Relaxed structures: LaRe on amorphous HfO2

The learned potential PET-MAD made the oxide and the electrode by melting and quenching. DFT then relaxed the atoms toward forces of 0.1 eV/Å.

A periodic stack of oxide and electrode (Hf42La24O84Re23), relaxed in r2SCAN:
173
Lattice="10.5 0 0 0 10.5 0 0 0 26.5821" pbc="T T T"
Hf 3.935 5.874 0.006
Hf 5.119 0.346 0.146
O 8.658 2.818 0.096
O 10.317 9.94 0.133
Hf 7.033 7.184 0.492
O 7.112 9.81 0.528
O 1.008 2.328 0.938
O 0.305 7.71 1.233
O 5.524 5.999 1.344
O 3.47 4.37 1.406
O 0.6 4.852 1.457
O 4.507 9.55 1.5
O 2.992 6.925 1.7
O 8.39 6.48 1.774
O 1.847 10.251 1.78
O 8.859 0.539 2.011
O 5.83 1.298 1.994
Hf 1.943 3.472 2.341
Hf 0.026 9.486 2.261
O 6.71 8.106 2.466
Hf 6.871 10.055 2.587
Hf 0.998 6.433 2.736
Hf 4.36 5.596 2.932
Hf 3.29 9.026 3.009
O 2.838 1.924 3.345
O 5.02 3.696 3.537
O 1.366 8.303 3.471
O 2.324 5.131 3.619
Hf 7.98 6.944 3.604
Hf 4.775 1.677 3.676
Hf 9.092 1.745 3.744
O 0.407 3.002 3.711
O 9.153 8.635 3.766
O 8.068 3.415 3.933
O 0.052 0.24 4.008
O 9.893 5.931 4.016
O 5.253 10.132 3.953
O 6.222 5.851 4.132
O 4.082 7.402 4.055
O 7.676 0.458 4.349
O 2.776 10.199 4.739
Hf 1.52 1.427 4.962
Hf 6.405 3.965 5.059
Hf 9.826 4.305 5.261
O 6.861 8.029 5.378
O 5.659 2.017 5.468
Hf 9.881 9.45 5.647
O 9.913 2.23 5.733
Hf 5.087 7.079 5.759
Hf 6.44 9.978 5.806
O 8.053 4.726 6.131
O 2.582 2.646 6.152
O 4.987 5.015 6.257
Hf 2.396 8.949 6.442
O 0.931 0.11 6.472
O 0.509 8.074 6.45
O 4.621 9 6.467
O 0.731 4.718 6.612
O 3.126 6.912 6.811
O 8.316 9.912 6.759
Hf 2.878 4.628 6.866
La 4.173 1.316 7.777
La 0.387 2.469 8.108
La 6.995 4.67 8.369
La 0.514 6.232 8.81
La 7.537 10.342 9.081
La 3.859 7.577 9.165
Re 2.923 4.003 9.425
Re 5.406 2.781 9.862
Re 7.94 2.251 10.07
Re 9.278 4.262 10.585
Re 4.818 5.149 10.587
La 1.067 10.096 10.633
La 7.769 7.171 10.959
Re 1.054 3.55 11.07
Re 1.304 7.653 11.47
Re 6.951 3.795 11.773
Re 2.613 5.601 11.823
La 3.618 2.525 12.288
Re 10.465 5.662 12.345
La 6.237 0.564 12.663
La 4.123 8.437 12.715
Re 5.476 5.5 12.92
La 9.599 2.229 13.137
Re 8.218 5.485 13.364
Re 1.318 4.089 14.029
Re 6.583 7.418 14.184
La 8.974 8.953 14.234
Re 3.459 5.248 14.284
La 1.257 7.369 14.536
La 2.127 0.835 14.663
La 6.572 3.329 14.939
Re 9.731 4.86 15.198
Re 7.517 0.631 15.622
Re 4.468 7.121 15.582
Re 5.83 9.364 15.629
Re 9.955 0.757 16.088
Re 2.928 9.082 16.2
Re 0.348 3.065 16.373
La 7.443 6.189 16.691
La 4.825 1.117 17.058
La 3.179 4.311 17.056
Re 0.546 9.307 17.188
La 0.6 6.43 17.662
La 7.916 9.072 18.115
La 1.78 1.024 18.357
La 8.402 2.429 18.403
La 4.015 8.295 18.605
O 6.018 2.13 19.24
O 8.13 0.298 19.7
Hf 4.247 2.916 19.931
O 0.08 5.49 19.918
O 5.941 9.155 19.851
O 10.318 1.988 20.039
O 7.647 7.118 20.024
O 2.811 4.676 20.23
Hf 0.998 3.695 20.398
O 4.757 6.893 20.385
Hf 9.947 0.035 20.541
Hf 6.058 0.534 20.557
O 2.437 2.182 20.628
O 1.494 10.043 20.964
Hf 9.115 6.253 21.058
O 8.291 4.433 21.217
O 5.227 4.239 21.262
Hf 6.293 7.836 21.383
O 9.779 8.539 21.462
Hf 3.822 5.726 21.699
O 7.113 1.657 21.843
Hf 3.067 0.637 21.881
Hf 6.835 3.578 22.237
O 2.049 6.622 22.249
O 4.979 0.186 22.291
Hf 1.208 8.422 22.261
O 7.128 9.56 22.341
O 0.655 3.603 22.399
O 9.782 0.469 22.523
O 7.835 7.104 22.699
O 10.129 6.187 22.875
O 4.861 7.275 22.915
O 2.851 9.264 22.988
O 3.215 4.568 23.326
Hf 8.744 8.939 23.416
O 2.589 1.656 23.498
Hf 9.97 2.234 23.498
Hf 6.485 0.747 23.687
O 5.459 2.595 23.812
O 7.046 4.803 23.8
Hf 1.231 5.208 23.795
O 8.01 2.452 23.919
O 0.251 8.658 24.026
Hf 8.635 5.975 24.378
Hf 4.024 8.352 24.443
O 9.826 4.124 24.478
Hf 3.569 3.005 24.588
O 8.183 10.428 24.626
O 5.184 9.983 24.87
O 2.598 6.838 25.17
O 8.341 7.787 25.225
O 0.085 1.578 25.258
O 1.832 3.927 25.38
Hf 6.856 3.596 25.462
O 0.132 6.114 25.454
O 4.908 4.243 25.749
O 2.408 9.356 25.738
O 5.186 7.34 25.842
O 6.582 1.538 25.886
Hf 0.847 7.977 25.885
O 7.642 5.379 26.133
O 3.496 1.502 26.222
Hf 10.489 3.788 26.422
Hf 1.621 0.613 26.468
Hf 8.564 0.753 26.454

A periodic stack of oxide and electrode (Hf42La24O84Re23), relaxed in r2SCAN:
173
Lattice="10.5 0 0 0 10.5 0 0 0 25.9425" pbc="T T T"
Hf 7.509 0.423 0.25
O 0.888 1.28 0.234
Hf 5.271 3.317 0.272
O 9.181 8.353 0.296
O 4.514 1.367 0.604
O 7.114 2.345 0.598
O 0.875 6.005 0.943
Hf 2.365 7.555 0.993
O 3.68 9.207 1.19
O 9.042 0.302 1.596
O 6.931 7.076 1.597
O 3.743 3.47 1.666
O 9.655 3.455 1.708
Hf 5.488 8.555 1.743
O 6.015 4.378 1.829
O 4.025 6.697 1.813
Hf 0.164 1.636 2.081
O 6.472 10.288 2.112
O 2.298 0.805 2.216
Hf 9.76 8.868 2.236
O 1.244 8.441 2.447
Hf 7.625 3.25 2.514
O 9.421 6.862 2.63
Hf 4.128 1.682 2.729
Hf 10.488 5.138 2.707
Hf 4.057 5.022 2.889
O 2.051 5.077 3.197
O 6.111 2.015 3.329
O 0.123 0.051 3.427
O 8.329 4.815 3.547
Hf 7.431 6.7 3.562
O 8.641 1.905 3.75
O 0.717 2.791 3.728
O 5.75 8.207 3.731
O 8.316 8.861 3.66
Hf 7.342 0.299 3.934
Hf 2.033 9.82 3.916
O 5.649 5.503 4.138
O 3.977 0.208 4.171
O 3.516 2.957 4.253
O 0.253 5.583 4.79
O 3.039 8.267 4.851
Hf 10.245 1.473 5.192
Hf 1.663 4.012 5.174
O 0.673 8.678 5.233
O 1.697 0.714 5.414
O 8.187 6.878 5.408
O 8.845 0.045 5.481
Hf 4.83 8.942 5.506
O 6.318 10.353 5.554
O 3.123 5.428 5.711
Hf 9.274 8.524 5.719
Hf 3.715 1.686 5.954
O 10.152 3.335 6.029
Hf 1.597 6.953 5.975
Hf 5.22 5.151 6.058
Hf 9.216 5.228 6.284
O 5.268 7.242 6.492
O 4.999 3.122 6.591
O 7.133 4.915 6.675
O 2.285 2.813 6.822
O 3.938 10.362 6.836
La 1.688 10.023 7.733
La 7.939 0.157 7.812
O 1.987 7.625 7.809
La 6.745 7.007 8.349
La 0.177 2.847 8.493
La 6.558 3.206 8.47
La 3.047 4.803 8.72
La 10.373 7.119 9.011
Re 7.957 9.3 10.338
Re 10.312 10.275 10.533
Re 5.693 5.136 10.718
La 2.674 7.99 10.719
Re 7.627 1.274 10.814
Re 1.018 4.638 10.838
La 8.674 4.902 10.809
La 4.897 10.398 10.959
Re 5.925 7.66 11.081
Re 5.574 2.662 11.343
La 2.255 1.794 11.433
Re 9.807 1.939 11.693
Re 9.119 7.914 12.102
La 3.585 5.046 12.373
Re 0.717 6.639 12.536
Re 0.5 9.591 12.728
Re 7.173 6.512 12.904
Re 0.21 3.912 13.154
Re 4.933 8.067 13.315
La 7.716 10.198 13.407
Re 4.154 2.071 13.61
La 7.133 3.338 13.552
Re 2.521 8.149 13.794
Re 0.018 1.293 14.021
Re 9.255 5.817 14.069
Re 2.399 0.155 14.387
Re 4.782 10.221 14.478
Re 1.934 2.904 14.719
Re 1.234 5.608 14.909
La 3.837 5.447 15.434
La 6.847 7.058 15.685
La 0.066 8.397 15.839
La 9.285 3.213 16.189
Re 9.338 5.9 16.629
La 4.733 2.134 16.667
La 7.391 10.241 16.674
La 3.533 9.05 17.015
La 1 1.171 17.127
La 1.589 5.028 18.047
La 5.87 6.209 18.447
O 9.371 2.861 18.748
O 7.282 10.327 18.957
O 1.707 2.775 19.149
O 4.785 2.319 19.195
Hf 8.731 4.912 19.161
Hf 7.618 1.816 19.334
O 3.967 10.097 19.613
O 7.01 3.753 19.662
Hf 3.103 1.35 19.79
O 4.582 5.04 19.943
O 7.672 6.425 20.069
O 4.931 7.665 20.104
Hf 5.777 9.557 20.084
O 1.979 6.146 20.213
O 1.086 0.581 20.332
O 10.386 4.675 20.369
Hf 0.178 2.596 20.463
O 8.95 1.611 20.898
Hf 5.282 3.403 20.91
O 6.361 1.087 21
Hf 3.712 6.482 21.076
O 9.741 7.899 21.187
Hf 0.321 9.629 21.472
O 3.58 2.391 21.579
Hf 0.494 6.289 21.615
O 1.81 8.18 21.772
Hf 7.843 7.232 21.853
O 6.464 8.851 21.952
O 4.131 4.77 22.333
O 0.894 2.552 22.36
O 9.117 5.627 22.45
O 6.674 3.165 22.502
O 9.105 10.106 22.515
Hf 7.699 1.244 22.565
O 6.562 5.922 22.785
O 4.13 7.439 22.937
O 1.605 5.265 22.959
Hf 2.658 3.359 23.191
O 0.933 10.065 23.38
O 8.917 2.638 23.62
Hf 7.907 4.429 23.564
O 0.361 7.403 23.816
Hf 2.377 8.345 23.765
O 8.016 8.06 23.924
Hf 5.73 9.028 23.939
Hf 4.841 5.709 24.024
O 6.628 0.399 24.087
O 2.498 1.641 24.302
Hf 0.273 1.788 24.267
Hf 9.751 9.104 24.369
O 3.854 9.683 24.363
O 0.841 3.656 24.779
O 3.948 4.007 24.783
Hf 0.607 5.601 24.912
O 9.216 0.447 24.988
O 2.669 6.696 25.043
O 5.652 7.235 25.048
O 6.454 4.735 25.05
O 9.014 5.554 25.132
O 1.567 9.058 25.641
Hf 7.635 6.984 25.67
Hf 2.785 0.371 25.929
O 6.535 9.166 25.895

A periodic stack of oxide and electrode (Hf42La24O84Re23), relaxed in r2SCAN:
173
Lattice="10.5 0 0 0 10.5 0 0 0 26.5403" pbc="T T T"
Hf 3.425 3.435 0.017
O 6.198 0.788 0.159
O 9.53 6.554 0.222
Hf 5.644 9.324 0.476
O 1.547 6.06 0.616
O 7.058 5.242 0.664
O 4.024 5.424 0.735
O 6.825 7.712 0.953
O 1.39 8.985 1.071
O 3.832 10.226 1.069
Hf 10.426 0.043 1.319
O 7.708 2.413 1.306
O 9.872 4.228 1.398
O 4.503 2.452 1.528
Hf 0.134 7.378 1.612
O 2.252 3.544 1.763
Hf 5.582 6.341 1.766
O 9.331 8.934 1.824
Hf 6.136 1.448 2.226
Hf 8.075 4.206 2.151
O 6.699 9.978 2.196
O 4.612 8.086 2.261
Hf 2.54 5.418 2.54
O 1.634 0.435 2.628
Hf 3.039 9.236 2.729
Hf 2.937 2.009 2.924
O 9.558 0.752 2.988
O 1.935 7.394 2.978
O 6.925 5.73 3.224
O 4.382 5.543 3.323
O 9.976 6.642 3.347
O 6.585 3.163 3.431
O 4.293 0.52 3.575
Hf 8.161 9.701 3.571
O 8.869 4.169 4.097
O 7.012 0.825 4.322
O 4.042 3.019 4.33
O 1.833 5.061 4.325
O 1.533 2.205 4.43
O 10.121 9.046 4.5
Hf 0.553 0.386 4.575
O 7.627 8.111 4.585
O 2.175 9.384 4.636
Hf 5.528 4.522 4.675
Hf 8.342 6.285 4.663
Hf 0.917 7.523 4.816
Hf 8.131 2.586 5.096
Hf 5.069 1.211 5.457
O 9.417 1.132 5.576
Hf 2.416 3.553 5.704
O 6.926 5.452 5.872
O 6.286 2.809 6.035
O 9.953 6.468 6.034
O 4.112 4.845 6.192
O 2.093 7.508 6.504
O 3.457 1.827 6.563
O 5.075 10.136 6.559
O 8.908 3.497 6.819
Hf 0.085 4.786 7.12
La 2.677 9.88 7.154
O 1.064 2.994 7.296
Hf 3.098 6.073 7.385
La 9.946 1.387 7.938
La 7.108 4.449 8.1
La 9.303 7.886 8.234
La 5.718 9.227 8.737
La 3.02 2.851 8.863
Re 0.479 9.942 10.03
La 2.233 7.524 10.243
Re 8.467 0.018 10.4
Re 2.88 0.3 10.358
La 10.417 4.878 10.634
Re 7.656 6.75 10.553
La 5.746 1.739 11.019
La 4.905 5.958 10.96
Re 9.671 8.024 11.205
Re 0.604 1.515 11.316
Re 6.871 8.957 11.433
Re 8.746 2.223 11.492
Re 7.432 4.489 11.597
Re 2.482 3.064 11.806
Re 4.456 9.684 11.814
Re 1.405 9.766 12.721
Re 2.339 5.397 12.817
Re 0.795 7.308 12.866
Re 3.11 1.089 13.174
La 8.982 10.181 13.493
Re 7.707 3.092 13.644
La 8.291 6.336 13.822
La 3.869 8.104 13.953
La 0.43 2.913 14.063
La 4.674 4.16 14.122
La 5.964 0.728 14.645
Re 1.834 5.805 15.194
Re 0.533 7.957 15.17
Re 1.406 10.296 15.159
Re 3.136 1.55 15.708
Re 7.168 3.629 15.913
Re 1.889 3.636 16.518
Re 4.917 2.889 16.82
La 2.929 8.584 17.107
La 9.616 9.189 17.328
La 9.734 2.488 17.384
La 10.155 5.651 17.411
La 6.557 5.893 17.45
La 3.486 5.272 17.942
La 6.388 1.181 18.475
La 2.428 0.98 18.717
O 1.06 9.282 18.663
O 9.697 4.027 19.369
O 1.135 6.289 19.478
O 7.473 6.097 19.69
O 6.448 9.322 19.891
O 4.412 0.944 20.205
O 3.436 4.425 20.248
O 9.332 8.233 20.232
Hf 1.127 4.415 20.333
Hf 0.848 8.147 20.29
O 1.256 2.353 20.41
O 6.796 2.854 20.412
Hf 4.552 9.295 20.471
Hf 8.283 4.553 20.687
Hf 4.698 2.91 20.939
Hf 7.471 7.841 20.878
O 9.095 1.092 21.021
O 2.857 7.888 21.128
O 1.435 9.988 21.349
Hf 3.941 6.118 21.502
O 10.129 4.943 21.642
O 5.479 7.548 21.697
Hf 0.399 1.123 21.762
Hf 7.536 1.683 22.098
O 5.347 4.657 22.139
O 2.139 5.21 22.114
O 7.987 6.169 22.211
O 5.582 1.662 22.434
O 0.553 7.733 22.43
O 4.167 9.703 22.521
O 3.276 2.608 22.557
O 8.04 3.508 22.557
O 7.327 9.062 22.697
Hf 2.228 8.764 23.002
O 0.643 2.55 23.225
Hf 9.874 6.3 23.209
O 10.122 0.155 23.507
Hf 4.083 1.034 23.634
Hf 2.102 3.949 23.626
Hf 6.789 4.758 23.64
O 3.667 7.212 23.587
Hf 5.482 8.339 23.732
O 2.185 0.176 24.016
O 7.596 1.016 24.031
Hf 8.534 9.653 24.258
O 0.83 5.528 24.424
O 6.245 6.521 24.448
O 9.145 7.784 24.481
O 8.642 5.253 24.712
O 3.51 4.727 24.878
Hf 0.263 1.513 24.975
O 6.366 3.408 24.997
O 1.903 8.25 25.028
O 4.573 9.849 24.982
O 6.903 8.862 25.327
O 3.768 1.915 25.36
O 9.383 2.861 25.537
O 1.448 3.325 25.649
Hf 2.959 6.572 25.627
Hf 7.487 2.02 25.809
Hf 7.743 6.887 25.881
Hf 2.688 9.876 25.984
O 9.282 0.283 26.058
Hf 10.281 4.654 26.075
O 1.321 0.822 26.516

A periodic stack of oxide and electrode (Hf42La24O84Re23), relaxed in r2SCAN:
173
Lattice="10.5 0 0 0 10.5 0 0 0 26.0852" pbc="T T T"
O 9.166 0.347 0.033
Hf 3 1.695 0.049
O 4.54 0.218 0.075
O 8.739 8.351 0.162
Hf 3.007 7.154 0.341
O 1.022 1.227 0.493
Hf 7.09 7.127 0.694
O 3.948 5.476 0.946
O 8.678 2.835 0.957
O 8.955 5.945 0.969
O 1.336 6.277 1.12
O 6.919 10.096 1.146
O 5.377 2.739 1.284
O 2.781 8.914 1.298
O 2.648 3.195 1.354
O 5.162 7.705 1.444
O 6.575 5.23 1.62
Hf 7.114 1.656 1.739
O 0.327 9.418 1.792
Hf 4.804 9.746 1.798
O 3.157 0.815 2.137
Hf 8.842 9.381 2.076
Hf 8.611 4.482 2.265
Hf 2.163 4.839 2.353
O 7.651 7.789 2.589
O 0.052 4.1 2.884
Hf 4.969 5.623 2.881
O 8.499 0.647 2.993
O 5.638 0.829 3.04
Hf 4.046 2.566 2.966
Hf 1.866 9.982 3.042
O 7.395 3.06 3.128
O 3.131 6.453 3.326
O 4.01 9.355 3.7
O 0.74 0.898 4.003
O 2.381 3.472 3.987
O 8.098 5.392 4.149
O 9.303 8.905 4.114
O 5.164 4 4.243
Hf 0.491 2.815 4.385
O 5.522 6.913 4.56
Hf 7.485 7.46 4.579
O 1.688 8.691 4.633
O 3.826 1.502 4.791
Hf 8.499 0.254 5.008
Hf 3.531 7.685 4.962
O 6.948 9.437 4.988
Hf 5.168 0.09 5.122
Hf 6.95 3.47 5.061
O 9.107 2.943 5.228
O 0.379 6.295 5.337
O 6.884 1.468 5.534
Hf 10.487 8.246 5.763
Hf 9.445 5.023 5.988
La 3.294 3.188 6.224
O 0.834 3.887 6.205
O 3.259 6.061 6.182
O 8.65 7.168 6.22
O 4.389 9.043 6.283
O 9.589 10.021 6.505
O 7.451 4.643 6.649
Hf 1.516 5.84 7.283
O 1.106 7.855 7.404
La 5.236 5.794 7.704
La 7.357 2.494 8.171
La 4.842 9.885 8.514
La 9.186 10.234 9.026
La 8.485 6.442 9.091
La 4.241 2.63 9.238
La 0.36 3.244 9.357
La 1.992 8.274 9.551
Re 2.565 5.295 9.71
Re 4.879 5.651 10.569
Re 6.65 3.809 10.65
Re 6.891 1.039 10.753
Re 0.536 5.911 11.131
La 6.017 8.447 11.053
Re 10.004 8.171 11.206
Re 8.934 2.112 11.498
Re 8.86 4.606 11.658
La 1.251 0.246 12.036
La 3.221 3.492 12.308
Re 8.244 9.995 12.263
Re 6.353 5.391 12.682
Re 8.19 7.074 12.749
La 3.192 7.018 12.817
Re 0.176 3.625 13.202
Re 0.038 6.304 13.504
La 6.328 1.903 13.588
Re 9.618 1.171 13.669
Re 9.679 8.798 13.96
Re 4.897 5.056 14.743
Re 1.928 4.879 14.834
La 8.463 4.453 14.942
La 6.359 7.97 14.923
Re 1.24 2.174 14.996
La 3.733 10.257 14.996
Re 1.538 7.559 15.156
Re 0.936 10.003 15.227
Re 3.577 3.069 15.355
Re 3.518 6.364 16.342
La 8.696 0.741 16.37
La 9.672 7.711 16.819
Re 1.462 0.987 17.119
La 4.826 0.905 17.6
La 1.707 4.129 17.706
La 5.618 4.296 17.733
La 5.773 7.805 18.067
La 2.396 8.692 18.053
O 8.543 0.878 18.675
O 0.12 8.615 19.219
O 7.512 3.91 19.436
O 3.68 3.976 19.399
Hf 10.344 0.2 19.498
O 5.612 1.972 19.618
O 3.504 0.375 19.936
O 5.55 5.916 19.925
Hf 7.588 2.021 20.002
O 1.335 5.37 19.99
Hf 3.53 5.88 20.143
O 3.437 7.915 20.16
O 6.011 9.185 20.183
Hf 10.341 6.864 20.303
O 8.29 7.219 20.286
Hf 3.753 2.325 20.527
O 9.581 2.19 20.82
Hf 7.344 5.379 20.819
O 8.755 9.979 20.807
Hf 0.55 3.596 20.884
Hf 4.207 9.469 21.118
O 9.443 5.069 21.171
O 0.642 0.319 21.486
Hf 7.385 8.652 21.516
O 2.137 2.547 21.835
O 7.252 1.381 21.934
O 0.544 7.497 21.964
O 4.546 3.342 22.171
O 3.09 5.935 22.172
O 6.858 6.75 22.333
Hf 9.282 0.642 22.431
O 7.354 4.048 22.376
O 2.742 9.182 22.65
O 4.104 0.739 22.689
O 5.464 8.808 22.704
O 0.721 4.286 22.758
Hf 1.936 0.753 22.989
Hf 6.072 2.442 23.239
Hf 2.013 7.333 23.242
Hf 9.25 4.449 23.306
O 8.279 9.51 23.262
Hf 2.844 4.081 23.538
O 9.204 2.318 23.718
Hf 5.584 6.865 23.852
O 0.151 0.21 24.019
O 9.335 6.273 23.991
O 4.546 5.193 24.208
O 6.253 0.593 24.33
Hf 4.501 9.875 24.258
O 1.764 2.408 24.432
O 1.976 5.714 24.632
O 3.799 7.827 24.613
O 4.142 2.899 24.884
O 6.811 3.247 24.881
O 2.523 10.437 24.88
O 1.075 7.981 25.104
Hf 7.643 9.865 25.121
O 6.653 5.916 25.248
O 6.249 8.417 25.162
O 10.187 4.223 25.292
Hf 10.075 2.249 25.552
Hf 10.406 6.199 25.651
Hf 0.686 9.852 25.824
Hf 5.467 4.266 25.873

A periodic stack of oxide and electrode (Hf42La24O84Re23), relaxed in r2SCAN:
173
Lattice="10.5 0 0 0 10.5 0 0 0 25.6968" pbc="T T T"
Hf 6.12 3.736 0.003
O 7.914 4.95 0.121
Hf 1.356 1.013 0.388
Hf 7.78 0.733 0.527
Hf 10.369 8.275 0.616
O 9.558 1.763 0.995
O 7.021 7.137 1.297
O 8.809 9.571 1.349
O 6.502 2.192 1.373
O 1.026 9.773 1.369
O 6.192 10.115 1.374
O 1.461 7.335 1.526
O 9.876 4.41 1.67
O 2.293 4.779 1.69
O 3.749 9.55 1.788
O 5.998 4.606 1.891
O 9.503 6.926 1.954
Hf 7.954 5.349 2.137
O 1.385 1.812 2.279
Hf 0.783 5.746 2.704
Hf 7.907 8.325 2.713
Hf 10.031 2.685 2.823
O 4.247 1.673 2.936
Hf 2.201 8.73 2.871
Hf 5.202 10.38 3.175
Hf 5.828 3.095 3.294
O 8.109 3.666 3.41
Hf 2.542 2.692 3.693
O 0.895 3.866 3.764
O 7.379 6.411 3.752
O 1.822 6.955 3.96
O 6.678 9.192 4.034
O 6.473 1.376 4.232
O 4.146 3.837 4.246
O 3.886 9.174 4.235
O 9.166 8.386 4.306
O 9.581 1.606 4.415
O 1.067 9.402 4.359
O 9.959 5.843 4.469
O 1.819 1.471 5.035
O 6.473 3.938 5.32
Hf 8.169 5.338 5.288
Hf 0.144 0.233 5.518
Hf 0.458 7.404 5.494
Hf 7.828 2.097 5.631
Hf 7.857 8.763 5.832
O 8.516 0.17 6.001
Hf 4.128 8.314 6.038
Hf 4.576 4.445 6.223
O 9.034 3.719 6.256
O 2.459 4.121 6.458
O 2.277 7.681 6.469
O 7.98 6.832 6.551
O 4.688 6.371 6.654
O 5.986 8.861 6.663
O 10.18 8.939 6.665
La 2.96 1.604 7.12
Hf 0.416 3.991 7.095
O 0.332 6.032 7.073
O 7.276 1.821 7.502
La 5.542 0.118 8.402
La 2.72 5.858 8.44
La 1.746 9.072 8.356
La 8.928 0.062 8.464
La 6.269 7.028 8.551
Re 4.675 3.193 8.76
Re 0.712 1.526 8.928
La 7.67 3.566 9.153
La 9.948 6.621 9.511
Re 0.291 3.888 9.833
Re 2.593 2.852 10.012
Re 4.335 8.569 10.365
Re 2.442 0.309 10.669
Re 0.33 9.567 10.79
Re 2.213 7.593 11.245
La 4.629 4.692 11.304
La 5.474 1.333 11.498
Re 1.669 5.168 11.626
La 9.517 1.672 11.716
Re 7.574 5.805 11.838
La 7.599 9.101 12.005
Re 5.447 7.203 12.101
Re 3.841 9.469 12.705
Re 1.176 9.623 13.057
La 2.298 1.95 13.162
Re 7.071 3.744 13.196
La 10.34 6.947 13.429
Re 3.114 7.188 13.608
Re 2.521 4.786 13.959
Re 4.915 2.91 14.104
Re 7.308 6.444 14.197
Re 7.58 1.481 14.28
Re 5.229 0.369 14.445
Re 10.023 0.693 14.358
La 9.784 3.895 14.358
Re 5.094 5.445 14.352
Re 5.404 8.319 14.597
La 8.251 9.166 15.617
La 2.231 9.317 15.834
La 2.543 2.399 16.406
La 6.313 3.073 16.496
La 2.309 5.942 16.558
La 5.561 6.519 17.182
La 5.316 9.86 17.338
La 9.65 1.499 17.384
La 9.12 6.066 17.614
O 7.182 4.803 17.997
O 2.849 2.351 18.929
O 9.5 3.847 18.919
O 0.736 5.944 18.857
Hf 4.004 3.9 19.129
Hf 0.986 3.842 19.182
O 10.314 0.11 19.333
O 7.855 1.666 19.485
O 5.729 2.988 19.526
O 5.164 7.549 19.548
Hf 1.814 0.64 19.613
O 9.21 7.715 19.591
O 6.749 9.796 19.577
Hf 7.674 3.768 19.692
O 1.872 8.744 19.698
O 3.981 10.445 19.667
Hf 7.162 7.734 20.105
Hf 5.628 1.073 20.282
O 2.647 4.74 20.27
Hf 0.53 7.375 20.29
Hf 8.636 0.021 20.404
Hf 3.793 8.585 20.464
O 0.966 2.354 20.644
O 7.159 5.692 20.583
O 8.022 8.901 21.617
O 4.411 1.779 21.705
O 7.689 3.473 21.712
O 1.875 0.139 21.774
O 0.648 5.774 21.823
O 6.892 0.694 21.856
O 9.465 0.965 21.974
O 2.819 7.536 22.02
O 4.586 5.519 22.083
O 4.932 9.06 22.079
Hf 2.555 5.119 22.229
O 0.143 8.246 22.158
Hf 0.777 1.772 22.542
Hf 6.591 5.096 22.483
O 6.505 7.238 22.845
Hf 7.99 1.993 23.07
O 2.392 3.241 23.091
Hf 6.704 9.456 23.058
Hf 1.636 9.153 23.21
O 8.357 5.622 23.436
O 9.836 2.901 23.482
O 5.984 3.201 23.533
Hf 10.117 6.643 23.467
Hf 4.45 7.235 23.461
Hf 4.268 2.102 23.623
O 2.967 5.898 24.133
O 0.807 0.319 24.183
O 5.417 0.526 24.197
O 7.945 0.124 24.308
O 3.336 8.795 24.361
O 5.674 5.597 24.557
O 0.856 7.912 24.593
O 0.348 5.27 24.798
O 8.925 7.819 24.782
O 5.812 8.434 24.798
O 7.835 2.593 25.032
Hf 7.213 6.836 25.026
O 3.189 0.937 25.328
Hf 9.639 3.685 25.345
O 4.113 3.441 25.361
O 1.085 2.936 25.51
Hf 2.369 4.493 25.483
Hf 4.509 9.87 25.627
